Relaxed surfaces of BiCsLi2 (R-3m)

Miller indices refer to the conventional cell with roughly a = 4.8 Å, c = 17.7 Å. A slab's termination, or an adsorbate's site, needn't be the most stable one. Unless it was free, the lattice is the bulk crystal's, which may come from another functional.

A (0001) slab (4 Bi, 4 Cs and 8 Li atoms), relaxed in r2SCAN+rVV10:
16
Lattice="4.891 0 0 0 8.4715 0 0 0 29.3128" pbc="T T F"
Cs 0 8.233 8.573
Li 0 2.986 10.874
Bi 2.446 1.497 11.206
Li 2.446 4.36 11.336
Li 2.446 7.151 11.31
Bi 0 5.776 11.642
Li 0 0.153 11.88
Cs 0 2.963 14.489
Cs 2.446 6.92 14.824
Li 2.446 1.259 17.432
Bi 2.446 4.107 17.671
Li 0 2.733 18.003
Li 0 5.524 17.977
Bi 0 8.387 18.107
Li 2.446 6.897 18.438
Cs 2.446 1.651 20.739

A (10-17) slab (14 Bi, 14 Cs and 28 Li atoms), relaxed in r2SCAN+rVV10:
56
Lattice="9.7821 0 0 -2.4455 11.8109 0 0 0 32.6135" pbc="T T F"
Cs -0.006 4.691 8.176
Li 2.462 0.317 8.474
Li 7.32 0.324 8.462
Bi -0.001 1.013 9.537
Bi 4.892 0.927 9.6
Li 2.48 2.491 9.982
Li 7.302 2.49 9.982
Cs 2.485 8.944 10.62
Li 4.891 3.626 10.715
Cs 7.307 9.011 10.673
Li 0 3.319 11.298
Bi 2.421 4.777 11.608
Bi 7.363 4.786 11.599
Li -0.001 6.114 12.115
Li 4.894 6.098 12.104
Cs 2.5 0.607 12.847
Cs 7.28 0.62 12.853
Li 2.441 6.898 13.472
Li 7.342 6.893 13.492
Bi 0 8.274 13.982
Bi 4.891 8.258 13.981
Li 2.446 9.609 14.532
Li 7.336 9.603 14.543
Cs 4.897 4.051 14.997
Cs -0.009 4.164 15.153
Li -0.002 10.475 15.779
Li 4.893 10.474 15.771
Bi -0.002 0.022 16.277
Bi 2.448 11.789 16.336
Li 2.448 1.336 16.834
Li 7.334 1.337 16.842
Cs 2.455 7.647 17.461
Cs 7.33 7.76 17.616
Li 0 2.202 18.082
Li 4.891 2.208 18.07
Bi 2.445 3.537 18.632
Bi 7.336 3.553 18.633
Li 0.005 4.913 19.142
Li 4.886 4.918 19.121
Cs -0.054 11.204 19.766
Cs 4.947 11.191 19.76
Li 2.446 5.697 20.499
Li 7.334 5.713 20.51
Bi 0.025 7.033 21.006
Bi 4.865 7.025 21.014
Li 2.445 8.492 21.315
Cs 4.921 2.8 21.941
Li 7.336 8.185 21.899
Cs -0.04 2.867 21.994
Li -0.034 9.32 22.632
Li 4.925 9.321 22.631
Bi 7.336 10.884 23.013
Bi 2.446 10.798 23.076
Li -0.016 11.494 24.14
Li 4.908 11.487 24.151
Cs 2.451 7.12 24.438

A (01-15) slab (10 Bi, 10 Cs and 20 Li atoms), relaxed in r2SCAN+rVV10:
40
Lattice="9.7821 0 0 2.4455 9.5735 0 0 0 30.6852" pbc="T T F"
Cs 9.781 6.812 8.26
Li 2.446 0.461 8.356
Li 7.335 0.896 8.536
Bi 4.908 0.313 9.665
Bi 9.767 0.364 9.676
Li 4.895 8.787 10.712
Li 9.784 9.012 10.926
Cs 2.509 3.309 11.028
Cs 7.221 3.444 11.145
Li 2.483 7.467 11.241
Li 7.307 7.472 11.255
Bi 9.784 6.547 12.34
Bi 4.894 6.725 12.605
Li 2.441 5.793 13.616
Li 7.349 5.844 13.676
Cs 4.833 0.297 13.943
Cs 9.831 0.289 13.884
Li 9.785 4.33 14.13
Li 4.888 4.4 14.208
Bi 2.446 3.53 15.343
Bi 7.337 3.53 15.343
Li 9.785 2.659 16.478
Li 4.888 2.729 16.556
Cs 9.841 6.762 16.742
Cs 4.842 6.77 16.801
Li 7.324 1.215 17.009
Li 2.45 1.266 17.069
Bi 9.779 0.334 18.08
Bi 4.889 0.512 18.345
Li 4.854 9.166 19.444
Li 9.812 9.161 19.43
Cs 7.453 3.616 19.54
Cs 2.382 3.75 19.657
Li 7.335 7.621 19.759
Li 2.441 7.846 19.973
Bi 4.906 6.695 21.009
Bi 9.765 6.746 21.02
Li 7.338 6.163 22.149
Li 2.445 6.598 22.33
Cs 4.892 0.247 22.425

A (2 0 -2 11) slab (16 Bi, 16 Cs and 32 Li atoms), relaxed in r2SCAN+rVV10 with the first 22 atoms held:
64
Lattice="9.7821 0 0 -2.4455 20.2108 0 0 0 27.2218" pbc="T T F"
Li 0 6.502 12.248
Li 4.891 6.502 12.248
Cs 2.446 0.984 12.256
Cs 7.337 0.984 12.256
Li 2.446 15.676 12.264
Li 7.337 15.676 12.264
Bi 0 16.956 12.933
Bi 4.891 16.956 12.933
Li 2.446 7.198 13.619
Li 7.337 7.198 13.619
Cs 0 12.717 13.611
Cs 4.891 12.717 13.611
Li 2.446 18.235 13.603
Li 7.337 18.235 13.603
Bi 0 8.478 14.289
Bi 4.891 8.478 14.289
Cs 0 4.239 14.966
Cs 4.891 4.239 14.966
Li 2.446 9.757 14.958
Li 7.337 9.757 14.958
Li 0 18.931 14.974
Li 4.891 18.931 14.974
Li 2.469 1.186 7.93
Li 7.314 1.188 7.929
Cs -0.007 5.583 8.097
Bi 0.001 1.758 9.059
Li 4.89 13.049 9.144
Bi 4.891 1.638 9.151
Li 0.002 13.04 9.154
Cs 2.448 17.89 9.539
Li 2.488 3.206 9.646
Cs 7.334 17.945 9.571
Li 7.295 3.2 9.654
Bi 2.446 13.568 10.317
Bi 7.337 13.58 10.305
Li 4.891 4.224 10.554
Li 0.003 3.889 11.038
Cs 2.479 9.58 11.022
Cs 7.305 9.588 11.025
Li -0.001 14.967 10.958
Li 4.892 14.966 10.96
Bi 2.42 5.339 11.478
Bi 7.361 5.32 11.501
Bi 2.471 20.095 15.744
Bi 7.312 20.113 15.721
Li 7.334 1.334 16.184
Cs 7.368 15.846 16.197
Cs 2.412 15.853 16.2
Li -0.001 10.468 16.262
Li 4.892 10.467 16.264
Li 2.446 0.999 16.667
Bi 2.445 11.866 16.905
Bi 7.337 11.853 16.917
Li 0.042 2.023 17.568
Li 4.848 2.017 17.576
Cs 2.443 7.543 17.683
Cs 7.339 7.488 17.65
Bi 2.445 3.585 18.071
Li 0.002 12.384 18.077
Li 4.889 12.394 18.068
Bi 7.336 3.465 18.163
Cs 4.898 19.851 19.125
Li 0.023 4.035 19.293
Li 4.867 4.037 19.292

A (1 1 -2 12) slab (8 Bi, 8 Cs and 16 Li atoms), relaxed in r2SCAN+rVV10:
32
Lattice="8.4715 0 0 2.8238 11.7262 0 0 0 26.3275" pbc="T T F"
Li 8.889 2.848 7.987
Li 5.373 3.31 8.329
Cs 8.316 9.967 8.293
Bi 2.783 3.86 8.924
Li 4.109 1.413 9.656
Bi 7.039 1.578 9.724
Cs 4.105 7.314 9.837
Li 1.44 1.621 10.106
Li 2.865 10.995 10.708
Cs 8.408 5.216 11.164
Bi 5.673 11.148 11.172
Li 8.488 11.388 11.4
Li 7.058 8.973 12.252
Bi 9.89 9.093 12.289
Cs 4.266 3.326 12.576
Li 4.23 9.359 12.775
Li 2.83 6.944 13.553
Cs 8.441 1.252 13.751
Bi 5.641 7.211 14.039
Li 8.473 7.33 14.076
Li 7.043 4.915 14.927
Bi 1.386 5.156 15.155
Cs 7.123 11.088 15.164
Li 4.195 5.309 15.62
Li 2.795 2.956 16.221
Cs 2.955 8.99 16.49
Bi 5.668 3 16.603
Li 8.598 3.165 16.671
Bi 1.452 0.717 17.403
Li 7.335 1.267 17.999
Cs 7.215 6.337 18.035
Li 3.818 1.73 18.341
